Relaxed surfaces of Ti3B4 (Immm)

Miller indices refer to the conventional cell with roughly a = 3.0 Å, b = 3.3 Å, c = 13.7 Å. A slab's termination, or an adsorbate's site, needn't be the most stable one. Unless it was free, the lattice is the bulk crystal's, which may come from another functional.

A (001) slab (8 B and 6 Ti atoms), relaxed in RPBE:
14
Lattice="3.0569 0 0 0 3.2845 0 0 0 26.7314" pbc="T T F"
Ti 1.528 0 7.421
B 0 1.642 8.124
B 1.528 1.642 9.029
Ti 0 0 9.912
B 1.528 1.642 10.817
B 0 1.642 11.745
Ti 1.528 0 12.465
Ti 0 1.642 14.267
B 1.528 0 14.987
B 0 0 15.914
Ti 1.528 1.642 16.82
B 0 0 17.702
B 1.528 0 18.607
Ti 0 1.642 19.311

A (001) slab with H added as an adsorbate (32 B, 1 H and 24 Ti atoms), relaxed in RPBE with the first 40 atoms held:
57
Lattice="0 6.5689 0 -6.1137 -3.2845 0 0 0 26.7314" pbc="T T F"
Ti -4.585 0 6.171
Ti -1.528 0 6.171
Ti -4.585 3.284 6.171
Ti -1.528 3.284 6.171
B -3.057 -1.642 6.874
B -3.057 1.642 6.874
B 0 1.642 6.874
B 0 4.927 6.874
B -4.585 -1.642 7.779
B -4.585 1.642 7.779
B -1.528 1.642 7.779
B -1.528 4.927 7.779
Ti -3.057 0 8.662
Ti 0 0 8.662
Ti -3.057 3.284 8.662
Ti 0 3.284 8.662
B -4.585 -1.642 9.567
B -4.585 1.642 9.567
B -1.528 1.642 9.567
B -1.528 4.927 9.567
B -3.057 -1.642 10.495
B -3.057 1.642 10.495
B 0 1.642 10.495
B 0 4.927 10.495
Ti -4.585 0 11.215
Ti -1.528 0 11.215
Ti -4.585 3.284 11.215
Ti -1.528 3.284 11.215
Ti -3.057 -1.642 13.017
Ti -3.057 1.642 13.017
Ti 0 1.642 13.017
Ti 0 4.927 13.017
B -4.585 0 13.737
B -1.528 0 13.737
B -4.585 3.284 13.737
B -1.528 3.284 13.737
B -3.057 0 14.664
B 0 0 14.664
B -3.057 3.284 14.664
B 0 3.284 14.664
Ti -4.589 -1.642 15.574
Ti -4.582 1.642 15.574
Ti -1.528 1.642 15.571
Ti -1.528 4.927 15.557
B -6.108 0.001 16.453
B -3.063 -0.001 16.453
B -6.108 3.283 16.453
B -3.063 3.286 16.453
B -1.528 -0.039 17.318
B -1.528 3.323 17.318
B -4.585 0 17.38
B -4.585 3.284 17.38
Ti -3.058 -1.642 18.041
Ti -6.113 1.642 18.041
Ti -2.943 1.642 18.115
Ti -0.114 1.642 18.115
H -1.528 1.642 19.458

A (001) slab with H added as an adsorbate (32 B, 1 H and 24 Ti atoms), relaxed in RPBE with the first 40 atoms held:
57
Lattice="0 6.5689 0 -6.1137 -3.2845 0 0 0 26.7314" pbc="T T F"
Ti -4.585 0 6.171
Ti -1.528 0 6.171
Ti -4.585 3.284 6.171
Ti -1.528 3.284 6.171
B -3.057 -1.642 6.874
B -3.057 1.642 6.874
B 0 1.642 6.874
B 0 4.927 6.874
B -4.585 -1.642 7.779
B -4.585 1.642 7.779
B -1.528 1.642 7.779
B -1.528 4.927 7.779
Ti -3.057 0 8.662
Ti 0 0 8.662
Ti -3.057 3.284 8.662
Ti 0 3.284 8.662
B -4.585 -1.642 9.567
B -4.585 1.642 9.567
B -1.528 1.642 9.567
B -1.528 4.927 9.567
B -3.057 -1.642 10.495
B -3.057 1.642 10.495
B 0 1.642 10.495
B 0 4.927 10.495
Ti -4.585 0 11.215
Ti -1.528 0 11.215
Ti -4.585 3.284 11.215
Ti -1.528 3.284 11.215
Ti -3.057 -1.642 13.017
Ti -3.057 1.642 13.017
Ti 0 1.642 13.017
Ti 0 4.927 13.017
B -4.585 0 13.737
B -1.528 0 13.737
B -4.585 3.284 13.737
B -1.528 3.284 13.737
B -3.057 0 14.664
B 0 0 14.664
B -3.057 3.284 14.664
B 0 3.284 14.664
Ti -4.585 -1.642 15.572
Ti -4.587 1.642 15.567
Ti -1.529 1.642 15.572
Ti -1.527 4.927 15.567
B -3.057 0 16.45
B -3.057 3.284 16.45
B 0 3.288 16.455
B 0 6.566 16.455
B -4.582 0.008 17.354
B -1.532 -0.008 17.354
B -4.582 3.277 17.354
B -1.532 3.292 17.354
Ti -3.076 -1.642 18.052
Ti -3.038 1.642 18.052
Ti 0 1.642 18.131
Ti 0 4.927 18.053
H 0 1.642 19.948

A (001) slab with OH added as an adsorbate (32 B, 1 H, 1 O and 24 Ti atoms), relaxed in RPBE with the first 40 atoms held:
58
Lattice="0 6.5689 0 -6.1137 -3.2845 0 0 0 26.7314" pbc="T T F"
Ti -4.585 0 6.171
Ti -1.528 0 6.171
Ti -4.585 3.284 6.171
Ti -1.528 3.284 6.171
B -3.057 -1.642 6.874
B -3.057 1.642 6.874
B 0 1.642 6.874
B 0 4.927 6.874
B -4.585 -1.642 7.779
B -4.585 1.642 7.779
B -1.528 1.642 7.779
B -1.528 4.927 7.779
Ti -3.057 0 8.662
Ti 0 0 8.662
Ti -3.057 3.284 8.662
Ti 0 3.284 8.662
B -4.585 -1.642 9.567
B -4.585 1.642 9.567
B -1.528 1.642 9.567
B -1.528 4.927 9.567
B -3.057 -1.642 10.495
B -3.057 1.642 10.495
B 0 1.642 10.495
B 0 4.927 10.495
Ti -4.585 0 11.215
Ti -1.528 0 11.215
Ti -4.585 3.284 11.215
Ti -1.528 3.284 11.215
Ti -3.057 -1.642 13.017
Ti -3.057 1.642 13.017
Ti 0 1.642 13.017
Ti 0 4.927 13.017
B -4.585 0 13.737
B -1.528 0 13.737
B -4.585 3.284 13.737
B -1.528 3.284 13.737
B -3.057 0 14.664
B 0 0 14.664
B -3.057 3.284 14.664
B 0 3.284 14.664
Ti -4.585 -1.643 15.571
Ti -4.585 1.642 15.557
Ti -1.526 1.642 15.579
Ti -1.531 4.926 15.579
B -3.051 -0.002 16.453
B -0.008 0.001 16.452
B -3.049 3.286 16.452
B -0.006 3.283 16.453
B -4.585 0.043 17.313
B -4.585 3.243 17.308
B -1.532 -0.002 17.386
B -1.525 3.283 17.386
Ti -6.108 1.643 18.038
Ti -3.062 1.643 18.038
Ti -5.998 -1.65 18.139
Ti -3.173 -1.65 18.139
O -4.585 -1.711 19.738
H -4.585 -0.892 20.265

A (001) slab with OH added as an adsorbate (32 B, 1 H, 1 O and 24 Ti atoms), relaxed in RPBE with the first 40 atoms held:
58
Lattice="0 6.5689 0 -6.1137 -3.2845 0 0 0 26.7314" pbc="T T F"
Ti -4.585 0 6.171
Ti -1.528 0 6.171
Ti -4.585 3.284 6.171
Ti -1.528 3.284 6.171
B -3.057 -1.642 6.874
B -3.057 1.642 6.874
B 0 1.642 6.874
B 0 4.927 6.874
B -4.585 -1.642 7.779
B -4.585 1.642 7.779
B -1.528 1.642 7.779
B -1.528 4.927 7.779
Ti -3.057 0 8.662
Ti 0 0 8.662
Ti -3.057 3.284 8.662
Ti 0 3.284 8.662
B -4.585 -1.642 9.567
B -4.585 1.642 9.567
B -1.528 1.642 9.567
B -1.528 4.927 9.567
B -3.057 -1.642 10.495
B -3.057 1.642 10.495
B 0 1.642 10.495
B 0 4.927 10.495
Ti -4.585 0 11.215
Ti -1.528 0 11.215
Ti -4.585 3.284 11.215
Ti -1.528 3.284 11.215
Ti -3.057 -1.642 13.017
Ti -3.057 1.642 13.017
Ti 0 1.642 13.017
Ti 0 4.927 13.017
B -4.585 0 13.737
B -1.528 0 13.737
B -4.585 3.284 13.737
B -1.528 3.284 13.737
B -3.057 0 14.664
B 0 0 14.664
B -3.057 3.284 14.664
B 0 3.284 14.664
Ti -4.585 -1.643 15.576
Ti -4.581 1.642 15.565
Ti -1.533 1.642 15.565
Ti -1.529 4.926 15.576
B 0 -0.001 16.446
B 0 3.284 16.446
B -3.057 -0.003 16.456
B -3.057 3.289 16.458
B -4.589 0.008 17.356
B -1.524 0.008 17.356
B -4.59 3.274 17.356
B -1.524 3.274 17.356
Ti -6.108 -1.643 18.044
Ti -3.057 1.642 18.036
Ti -0.005 4.926 18.044
Ti -3.057 4.923 18.197
O -3.061 4.915 20.062
H -3.074 4.68 20.995

A (001) slab with N added as an adsorbate (32 B, 1 N and 24 Ti atoms), relaxed in RPBE with the first 40 atoms held:
57
Lattice="0 6.5689 0 -6.1137 -3.2845 0 0 0 26.7314" pbc="T T F"
Ti -4.585 0 6.171
Ti -1.528 0 6.171
Ti -4.585 3.284 6.171
Ti -1.528 3.284 6.171
B -3.057 -1.642 6.874
B -3.057 1.642 6.874
B 0 1.642 6.874
B 0 4.927 6.874
B -4.585 -1.642 7.779
B -4.585 1.642 7.779
B -1.528 1.642 7.779
B -1.528 4.927 7.779
Ti -3.057 0 8.662
Ti 0 0 8.662
Ti -3.057 3.284 8.662
Ti 0 3.284 8.662
B -4.585 -1.642 9.567
B -4.585 1.642 9.567
B -1.528 1.642 9.567
B -1.528 4.927 9.567
B -3.057 -1.642 10.495
B -3.057 1.642 10.495
B 0 1.642 10.495
B 0 4.927 10.495
Ti -4.585 0 11.215
Ti -1.528 0 11.215
Ti -4.585 3.284 11.215
Ti -1.528 3.284 11.215
Ti -3.057 -1.642 13.017
Ti -3.057 1.642 13.017
Ti 0 1.642 13.017
Ti 0 4.927 13.017
B -4.585 0 13.737
B -1.528 0 13.737
B -4.585 3.284 13.737
B -1.528 3.284 13.737
B -3.057 0 14.664
B 0 0 14.664
B -3.057 3.284 14.664
B 0 3.284 14.664
Ti -4.586 -1.625 15.563
Ti -4.585 1.625 15.563
Ti -1.529 1.642 15.58
Ti -1.529 4.927 15.58
B -0.028 0 16.409
B -3.029 3.285 16.409
B -3.056 0 16.49
B -0.001 3.285 16.49
B -4.586 3.285 17.223
B -4.585 0 17.403
B -1.537 0 17.38
B -1.521 3.285 17.38
Ti -6.041 -1.743 18.088
Ti -6.042 1.743 18.088
Ti -3.13 1.743 18.088
Ti -3.13 4.826 18.088
N -4.586 3.284 18.759

A (001) slab with N added as an adsorbate (32 B, 1 N and 24 Ti atoms), relaxed in RPBE with the first 28 atoms held:
57
Lattice="0 6.5689 0 -6.1137 -3.2845 0 0 0 26.7314" pbc="T T F"
Ti -4.585 0 6.171
Ti -1.528 0 6.171
Ti -4.585 3.284 6.171
Ti -1.528 3.284 6.171
B -3.057 -1.642 6.874
B -3.057 1.642 6.874
B 0 1.642 6.874
B 0 4.927 6.874
B -4.585 -1.642 7.779
B -4.585 1.642 7.779
B -1.528 1.642 7.779
B -1.528 4.927 7.779
Ti -3.057 0 8.662
Ti 0 0 8.662
Ti -3.057 3.284 8.662
Ti 0 3.284 8.662
B -4.585 -1.642 9.567
B -4.585 1.642 9.567
B -1.528 1.642 9.567
B -1.528 4.927 9.567
B -3.057 -1.642 10.495
B -3.057 1.642 10.495
B 0 1.642 10.495
B 0 4.927 10.495
Ti -4.585 0 11.215
Ti -1.528 0 11.215
Ti -4.585 3.284 11.215
Ti -1.528 3.284 11.215
Ti -3.057 1.645 13.01
Ti 0 1.645 13.01
Ti -3.057 4.924 13.01
Ti 0 4.924 13.01
B -4.59 0 13.741
B -1.528 0 13.724
B -4.581 3.284 13.741
B -1.528 3.284 13.749
B -3.061 0 14.649
B -6.109 3.284 14.649
B -6.113 0 14.681
B -3.058 3.284 14.681
Ti -4.585 -1.642 15.579
Ti -4.585 1.642 15.579
Ti -1.528 1.657 15.56
Ti -1.528 4.912 15.56
B -3.085 0 16.402
B -6.086 3.284 16.402
B -3.057 3.284 16.494
B 0.001 3.284 16.494
B -1.528 0 17.218
B -4.592 0 17.379
B -4.579 3.284 17.379
B -1.528 3.284 17.407
Ti -2.984 -1.539 18.087
Ti -2.984 1.539 18.087
Ti -0.073 1.539 18.087
Ti -0.073 5.029 18.087
N -1.528 0 18.755
